Relaxed structures: CaNi on amorphous HfO2

The learned potential PET-MAD made the oxide and the electrode by melting and quenching. DFT then relaxed the atoms toward forces of 0.1 eV/Å.

A periodic stack of oxide and electrode (Ca23Hf42Ni22O84), relaxed in r2SCAN:
171
Lattice="10.5 0 0 0 10.5 0 0 0 24.8874" pbc="T T T"
O 1.065 5.976 0.006
Hf 2.385 1.512 0.066
O 2.465 3.601 0.065
O 9.097 10.369 0.202
O 7.997 3.1 0.52
Hf 5.931 2.647 0.639
Hf 5.029 9.994 0.656
O 3.67 5.632 0.789
O 3.833 8.288 0.798
Hf 5.476 6.652 0.936
O 1.149 8.446 0.933
O 6.584 8.62 1.114
O 9.624 4.931 1.265
O 4.097 1.718 1.417
Hf 9.794 2.966 1.503
O 1.793 0.349 1.665
O 9.242 7.819 1.679
Hf 10.161 9.693 1.75
Hf 0.265 6.538 1.76
O 7.271 5.898 1.913
Hf 3.396 3.858 1.953
O 1.259 3.08 2.324
O 5.424 3.862 2.357
O 9.915 1.212 2.593
O 6.567 1.535 2.594
O 2.051 7.012 2.607
Hf 2.684 8.955 2.632
O 4.553 9.954 2.632
O 5.341 7.158 2.941
O 8.382 9.79 2.879
Hf 7.485 7.87 3.003
Hf 1.468 1.414 3.536
Hf 4.871 1.162 3.641
O 8.585 3.325 3.592
Hf 6.832 4.467 3.576
O 0.328 5.518 3.603
O 0.753 9.524 3.578
O 3.367 4.978 3.699
Hf 8.146 1.02 3.81
O 3.334 2.538 3.799
O 2.965 0.216 4.394
O 3.225 8.129 4.424
Hf 2.128 6.359 4.511
O 9.031 7.564 4.452
O 6.556 8.862 4.502
O 6.894 6.147 4.669
Hf 10.367 4.078 4.883
O 0.365 2.164 4.959
O 6.347 0.906 5.117
O 5.675 3.651 5.063
Hf 5.085 7.542 5.055
Hf 10.391 8.934 5.411
O 8.843 0.091 5.482
Hf 3.692 3.912 5.455
O 1.64 4.56 5.77
O 3.81 6.06 5.934
O 0.93 7.294 5.91
O 9.086 4.845 6.182
Hf 8.246 6.75 6.162
Hf 3.088 0.008 6.431
O 4.66 9.273 6.388
Hf 7.121 9.726 6.395
O 3.622 1.972 6.499
O 1.141 10.076 6.515
O 6.511 7.594 6.762
O 8.962 8.531 6.87
Ca 6.096 2.321 7.06
Ca 2.088 6.218 7.649
Ca 9.865 0.163 8.079
Ca 9.403 4.13 8.347
Ca 5.345 8.386 8.584
Ni 7.113 0.108 8.812
Ca 3.003 2.483 8.82
Ni 7.824 2.248 9.578
Ni 5.558 1.588 9.785
Ni 10.217 2.189 10.073
Ca 5.908 4.469 10.21
Ni 7.567 9.029 10.483
Ni 8.881 0.415 10.7
Ca 9.379 7.025 10.657
Ca 1.708 0.026 11.069
Ni 8.85 3.904 11.095
Ca 3.302 7.191 11.138
Ni 6.221 7.17 11.072
Ca 1.281 4.218 11.281
Ni 4.085 1.987 11.561
Ca 5.518 10.002 11.919
Ni 7.607 5.615 12.291
Ni 10.267 2.217 12.417
Ca 7.306 2.307 12.635
Ni 7.534 8.056 12.693
Ni 2.099 2.002 12.861
Ni 9.416 4.359 13.309
Ca 9.502 10.017 13.301
Ni 3.081 8.967 13.541
Ni 3.731 0.625 13.623
Ca 5.271 7.003 13.866
Ca 3.974 3.489 14.021
Ni 1.013 3.674 13.989
Ca 1.458 6.783 14.164
Ni 6.994 9.352 14.533
Ni 5.781 0.992 14.624
Ni 9.599 2.373 14.696
Ca 8.466 6.544 14.789
Ni 7.971 0.781 15.318
Ca 1.574 0.82 15.478
Ca 7.05 3.209 16.237
Ca 4.753 9.665 16.289
Ca 0.177 4.262 16.543
Ni 9.571 1.64 16.835
Ca 8.564 9.394 17.322
O 2.44 0.756 17.866
O 9.824 5.887 18.008
O 6.669 4.147 18.249
O 7.181 7.721 18.438
Hf 0.778 1.756 18.619
Hf 7.775 5.836 18.586
O 5.013 9.765 18.63
O 1.192 3.712 18.857
O 9.419 1.497 19.191
Hf 3.685 0.549 19.415
O 4.154 2.617 19.564
Hf 0.428 5.511 19.671
O 8.429 9.526 19.843
Hf 6.334 8.83 19.922
Hf 5.793 3.799 20.044
O 2.495 5.648 20.041
O 6.4 5.703 20.245
O 2.559 9.261 20.237
O 8.96 5.356 20.266
O 1.88 1.488 20.439
Hf 8.323 0.932 20.73
O 0.522 7.328 20.68
O 6.342 0.252 20.77
O 7.326 2.805 20.792
Hf 2.634 3.562 20.782
O 4.821 7.709 20.918
Hf 2.806 7.395 21.046
O 0.56 4.277 21.415
Hf 9.489 8.461 21.364
O 3.966 0.552 21.538
O 4.455 4.365 21.549
O 7.45 7.907 21.542
O 10.412 10.273 21.585
Hf 8.805 4.051 21.757
Hf 2.129 10.372 21.946
O 9.412 2.171 22.106
Hf 6.144 6.55 22.22
O 7.951 0.118 22.716
O 2.463 2.956 22.693
O 7.227 4.869 22.675
Hf 5.603 0.644 22.773
O 2.384 8.427 22.762
O 2.443 5.719 22.855
O 9.421 8.374 23.294
Hf 9.848 0.766 23.452
O 5.342 2.57 23.496
Hf 1.062 4.366 23.532
O 9.566 4.753 23.5
O 5.762 9.221 23.492
O 4.634 6.576 23.62
O 1.268 0.3 23.721
Hf 4.166 4.351 23.774
O 3.783 0.326 24.09
O 7.194 6.964 24.19
Hf 7.69 9.005 24.174
Hf 2.598 7.201 24.423
O 0.178 2.37 24.654
O 6.44 0.695 24.837
Hf 7.983 5.123 24.787
O 5.977 4.749 24.88

A periodic stack of oxide and electrode (Ca23Hf42Ni22O84), relaxed in r2SCAN:
171
Lattice="10.5 0 0 0 10.5 0 0 0 24.9862" pbc="T T T"
O 5.549 3.51 0.101
O 1.114 9.064 0.174
Hf 1.407 0.549 0.329
O 3.248 7.306 0.371
O 7.533 8.981 0.406
O 9.557 0.266 0.507
Hf 7.632 3.647 0.548
O 9.488 7.297 0.564
Hf 4.857 5.789 0.67
O 6.959 5.618 0.889
Hf 1.236 7.318 1.096
Hf 3.873 2.732 1.185
O 3.256 0.497 1.333
O 6.036 0.64 1.34
O 2.025 3.299 1.738
Hf 7.624 7.412 1.667
Hf 4.514 9.408 1.695
O 5.502 7.524 1.754
Hf 9.434 1.664 2.018
O 0.816 0.681 2.314
O 4.336 4.716 2.294
O 7.56 2.933 2.486
O 1.476 6.03 2.744
O 0.236 8.343 2.686
O 2.921 8.494 2.717
O 4.676 2.353 3.046
O 10.031 3.33 3.019
Hf 6.42 1.273 3.287
O 8.469 5.958 3.332
O 8.351 0.563 3.356
O 7.677 8.365 3.46
O 5.179 9.991 3.518
Hf 1.363 4.002 3.572
Hf 1.417 9.809 3.608
Hf 3.18 6.908 4.051
Hf 10.312 6.89 4.052
Hf 4.77 4.058 4.245
Hf 8.531 3.987 4.39
O 5.51 5.923 4.394
O 1.867 2.434 4.614
O 2.971 4.993 4.676
O 6.593 3.098 4.842
O 0.03 5.031 4.842
Hf 7.195 6.909 4.924
O 0.019 10.059 4.91
O 1.541 7.635 4.954
Hf 8.509 9.766 5.054
O 2.863 10.349 5.105
O 6.525 0.57 5.28
O 9.227 7.736 5.473
O 4.095 7.819 5.55
Hf 4.874 9.647 5.497
O 7.927 5.329 5.841
O 4.238 2.947 5.961
O 9.219 2.989 5.976
O 6.698 8.618 5.96
Hf 2.664 1.581 6.144
Hf 6.03 2.053 6.628
Ca 0.69 8.798 6.919
O 4.583 0.566 7.032
Hf 9.38 1.378 7.117
Ca 9.828 5.044 7.136
O 9.136 9.849 7.114
O 1.053 1.415 7.279
Ca 3.67 6.365 7.383
O 7.452 1.389 7.811
Ca 7.245 9.266 8.131
Ni 1.075 6.128 9.023
Ni 2.469 7.893 9.31
Ca 0.955 2.462 9.469
Ca 6.782 5.375 9.548
Ca 4.168 10.406 9.453
Ni 4.908 7.671 9.634
Ni 9.931 5.185 10.307
Ca 10.03 8.037 10.459
Ni 1.819 9.759 10.505
Ni 7.013 8.216 10.579
Ca 3.075 5.447 10.876
Ca 8.189 0.198 11.422
Ni 3.452 8.168 11.401
Ni 0.429 0.719 11.539
Ni 8.184 6.147 11.651
Ni 5.582 6.944 11.867
Ca 9.123 3.434 12.426
Ni 7.675 8.145 12.772
Ca 5.205 9.491 13.223
Ca 2.108 2.466 13.307
Ca 0.444 6.048 13.268
Ni 3.685 6.857 13.344
Ca 1.686 9.298 13.289
Ca 5.78 4.529 13.389
Ni 10.15 0.857 13.62
Ni 9.362 9.242 13.918
Ni 8.051 6.203 13.992
Ni 5.855 7.04 14.278
Ni 2.844 4.982 14.356
Ni 10.096 2.67 15.004
Ca 7.794 0.808 15.116
Ni 7.554 8.315 15.119
Ni 9.251 4.76 15.217
Ni 1.083 4.35 15.754
Ni 6.982 6.04 16.218
Ca 3.831 6.932 16.209
Ca 9.848 7.307 16.329
Ca 0.745 0.654 16.379
Ca 4.235 3.437 16.424
Ca 8.532 3.614 17.556
O 2.068 7.222 17.632
Ca 6.728 8.405 17.695
O 10.229 9.598 17.816
Hf 1.702 5.119 17.995
O 3.853 5.098 18.008
O 2.197 0.054 18.086
O 4.468 2.131 18.323
Hf 1.378 8.681 18.722
O 8.078 1.442 18.824
O 1.504 3.068 18.833
Hf 5.584 5.564 18.881
O 5.047 7.64 18.999
Hf 2.766 1.539 19.205
O 6.658 3.757 19.185
Hf 8.973 10.146 19.266
O 8.383 8.248 19.354
O 6.282 10.11 19.361
Hf 6.103 1.657 19.47
O 9.536 4.207 19.536
Hf 9.422 6.567 19.839
Hf 4.698 9.148 20.243
O 1.917 5.091 20.278
O 0.457 7.745 20.31
O 2.659 9.103 20.273
O 7.392 5.953 20.373
O 10.423 10.252 20.539
O 4.27 0.807 20.576
Hf 0.608 3.539 20.803
Hf 7.986 3.922 20.875
O 4.811 5.653 20.883
O 1.842 1.832 21.079
O 6.707 2.303 21.297
O 9.7 5.4 21.644
O 9.467 2.69 21.845
Hf 3.077 5.282 21.841
Hf 1.051 9.132 21.843
O 5.307 8.36 21.949
Hf 6.403 6.548 22.117
O 4.003 3.321 22.2
O 2.502 7.13 22.374
Hf 3.248 1.327 22.471
O 1.461 4.097 22.648
O 6.975 4.584 22.591
O 2.828 9.837 22.85
Hf 5.777 2.998 23.007
O 10.392 7.975 22.978
O 5.148 1.056 23.231
O 7.92 7.138 23.23
O 8.199 10.357 23.244
O 0.354 0.183 23.28
Hf 9.59 6.06 23.542
Hf 3.808 8.1 23.54
O 4.977 6.328 23.601
Hf 9.349 1.663 23.655
O 7.367 2.104 24.116
O 2.738 1.994 24.35
Hf 6.544 0.082 24.438
O 9.166 4.276 24.388
Hf 9.396 9.096 24.395
Hf 1.469 3.944 24.66
O 0.86 5.85 24.735
O 4.972 9.325 24.673
O 3.331 4.528 24.881
O 0.328 2.281 24.977

A periodic stack of oxide and electrode (Ca23Hf42Ni22O84), relaxed in r2SCAN:
171
Lattice="10.5 0 0 0 10.5 0 0 0 25.239" pbc="T T T"
Hf 2.994 9.428 0.045
Hf 5.358 2.092 0.184
Hf 8.018 4.979 0.194
Hf 0.235 1.901 0.251
Hf 8.602 9.39 0.26
O 1.504 0.391 0.472
Hf 5.353 6.965 0.478
O 4.199 0.58 0.886
O 1.123 5.368 0.94
O 6.81 8.862 0.884
O 1.781 8.055 1.049
O 9.66 7.836 1.073
O 1.782 2.92 1.422
O 4.394 3.478 1.372
O 4.379 8.504 1.378
O 6.67 1.31 1.528
O 6.69 5.769 1.585
O 9.099 5.079 1.857
O 3.778 6.169 1.939
O 9.862 2.488 1.993
O 9.217 10.215 2.028
Hf 2.583 0.807 2.35
Hf 5.553 9.979 2.361
Hf 0.383 4.299 2.56
Hf 2.885 8.014 2.776
Hf 8.229 1.595 2.861
Hf 10.152 8.516 2.919
Hf 4.154 4.524 3.044
O 1.361 9.762 3.286
O 7.494 3.355 3.442
O 0.943 6.939 3.382
Hf 7.733 5.39 3.483
O 4.139 0.4 3.559
O 8.629 7.364 3.689
O 7.048 0.083 3.802
O 2.171 4.599 3.772
O 4.982 8.556 3.759
O 1.798 1.706 4.041
O 5.621 5.473 3.999
O 9.666 4.749 4.305
O 4.323 3.091 4.581
O 9.28 1.376 4.716
O 2.795 7.861 4.884
O 9.787 9.328 4.892
Hf 0.785 0.281 5.066
Hf 1.569 6.271 5.22
Hf 2.291 3.177 5.419
Hf 4.183 9.4 5.413
O 7.425 6.174 5.615
Hf 7.573 0.303 5.704
Hf 9.81 3.282 5.702
Hf 8.781 7.679 5.716
Hf 5.351 6.051 5.922
O 3.336 5.421 5.971
O 5.5 0.384 6.129
O 2.4 10.223 6.133
Hf 5.365 2.573 6.203
O 7.371 2.18 6.314
O 0.909 4.464 6.306
O 0.759 1.893 6.426
O 0.038 7.008 6.372
O 5.041 7.949 6.571
O 7.766 9.085 6.75
O 5.576 4.403 7.017
O 3.492 2.555 7.062
Ca 2.208 1.022 8.052
Ca 10.383 5.673 8.273
Ca 3.598 4.619 8.387
Ca 6.035 8.47 8.562
Ca 1.814 8.422 10.108
Ni 4.217 6.767 10.288
Ni 1.828 5.826 10.365
Ni 4.388 9.208 10.891
Ni 9.951 6.502 10.99
Ca 0.506 3.533 11.065
Ca 6.532 5.098 11.173
Ni 3.522 4.551 11.298
Ni 6.042 7.838 11.541
Ca 7.818 10.191 11.507
Ca 3.774 1.677 11.817
Ni 8.257 7.56 12.142
Ni 1.036 5.927 12.522
Ni 2.947 9.511 12.617
Ca 3.722 6.759 12.959
Ca 0.2 8.766 13.126
Ni 4.673 3.983 13.334
Ni 2.241 4.123 13.431
Ni 6.632 6.813 13.678
Ca 9.149 5.442 13.772
Ca 5.362 9.42 13.893
Ni 2.439 0.419 14.314
Ca 0.253 1.969 14.29
Ca 6.777 2.384 14.336
Ni 8.037 8.474 14.39
Ni 3.453 2.493 14.764
Ni 1.685 6.202 14.764
Ni 2.272 8.626 14.814
Ni 5.939 5.156 15.09
Ni 3.611 4.856 15.196
Ni 9.172 10.279 15.326
Ni 0.883 10.167 16.085
Ni 6.995 7 16.206
Ca 10.084 7.686 16.283
Ca 3.595 0.284 16.637
Ca 3.864 7.23 16.729
Ca 1.654 4.042 16.764
Ca 7.07 9.788 17.094
Ca 5.036 3.625 17.238
Ca 8.296 4.523 17.185
Ca 9.375 1.384 17.857
O 3.152 8.942 18.295
O 0.091 7.957 18.4
Hf 1.117 9.664 18.619
Hf 6.714 6.821 18.666
O 4.531 1.02 18.827
O 3.3 3.744 18.777
O 4.717 6.397 18.896
O 0.913 1.428 18.992
O 7.353 0.744 19.146
O 8.428 5.728 19.207
O 6.545 3.68 19.268
O 6.379 8.717 19.284
Hf 2.735 1.97 19.596
O 9.238 2.892 19.619
Hf 4.424 9.524 19.721
O 1.558 5.784 19.785
O 9.763 10.312 19.796
Hf 3.424 5.343 19.961
Hf 10.373 6.848 20.015
Hf 5.98 1.903 20.133
O 2.568 10.45 20.257
Hf 8.121 4.215 20.636
Hf 7.875 9.775 20.607
O 8.695 7.898 20.829
Hf 10.278 1.565 20.859
O 0.956 8.214 20.962
O 5.849 0.057 21.1
O 4.084 2.13 21.186
O 1.569 2.821 21.162
O 4.001 8.727 21.528
O 9.692 5.574 21.634
O 4.175 4.99 21.73
O 8.53 0.705 21.896
O 6.743 2.95 21.858
O 7.011 5.57 21.88
O 9.379 3.045 22.145
Hf 2.038 9.368 22.063
O 1.036 0.639 22.358
O 7.053 8.743 22.546
Hf 2.728 1.984 22.701
Hf 8.241 7.109 22.691
Hf 5.345 9.704 22.948
Hf 5.558 4.716 23.074
Hf -0.001 4.444 23.185
O 3.432 0.161 23.368
Hf 8.006 1.978 23.396
O 1.573 5.584 23.76
O 1.738 8.469 23.828
O 6.258 0.876 23.91
O 9.427 8.327 23.894
O 1.392 2.995 24.047
O 4.045 3.011 23.957
O 9.416 5.854 24.194
O 6.844 6.31 24.269
O 4.662 8.389 24.256
O 9.331 3.381 24.626
O 6.746 3.511 24.569
O 4.374 5.514 24.615
O 9.101 0.786 24.72
Hf 0.581 7.162 24.902
Hf 2.676 4.401 25.233
